Relaxed structures from a DFT study of perovskite SrHfO3; (001) film at +1% biaxial strain

They can include metastable forms, forms that only their symmetry keeps from distorting, and reference structures, such as a clean host or a free molecule. Many lattices were held, and may come from another functional. Learned potentials proposed many of the starting structures, and made any amorphous part.

A crystal, started in the perovskite structure (SrHfO3), loosely relaxed in PBEsol while clamped as a (001) film:
{"group": "P2_1/m", "cell": {"a": 5.747, "b": 8.224, "c": 5.794, "beta": 90.89}, "sites": [["Hf", "2b", 0.5, 0, 0], ["Hf", "2c", 0, 0, 0.5], ["O", "2e", 0.069, 0.25, 0.5215], ["O", "2e", 0.4304, 0.25, 0.0121], ["O", "4f", 0.2143, 0.5398, 0.7853], ["O", "4f", 0.2854, 0.5341, 0.2852], ["Sr", "2e", 0.0069, 0.75, 0.0286], ["Sr", "2e", 0.494, 0.75, 0.5295]]}

A crystal, started in the perovskite structure (SrHfO3), loosely relaxed in PBEsol while clamped as a (001) film:
{"group": "C2/m", "cell": {"a": 8.224, "b": 8.078, "c": 5.815, "beta": 135.0}, "sites": [["Hf", "4f", 0.25, 0.25, 0.5], ["O", "4g", 0, 0.2064, 0], ["O", "4h", 0, 0.2066, 0.5], ["O", "4i", 0.1693, 0.5, 0.419], ["Sr", "4i", 0.24, 0, 0.99]]}

A crystal, started in the perovskite structure (SrHfO3), relaxed in PBEsol while clamped as a (001) film:
{"group": "Pnma", "cell": {"a": 5.815, "b": 8.085, "c": 5.815}, "sites": [["Hf", "4a", 0, 0, 0], ["O", "4c", 0.0169, 0.25, 0.924], ["O", "8d", 0.2212, 0.0396, 0.2785], ["Sr", "4c", 0.0269, 0.75, 0.5066]]}

A crystal, started in the perovskite structure (SrHfO3), relaxed in r2SCAN+rVV10 while clamped as a (001) film:
{"group": "Pnma", "cell": {"a": 5.821, "b": 8.094, "c": 5.821}, "sites": [["Hf", "4a", 0, 0, 0], ["O", "4c", 0.0146, 0.25, 0.9272], ["O", "8d", 0.2227, 0.0378, 0.2771], ["Sr", "4c", 0.024, 0.75, 0.5056]]}

A crystal, started in the perovskite structure (SrHfO3), relaxed in LDA while clamped as a (001) film:
{"group": "Pnma", "cell": {"a": 5.766, "b": 8.013, "c": 5.766}, "sites": [["Hf", "4a", 0, 0, 0], ["O", "4c", 0.0185, 0.25, 0.9213], ["O", "8d", 0.2196, 0.0411, 0.2801], ["Sr", "4c", 0.0293, 0.75, 0.507]]}
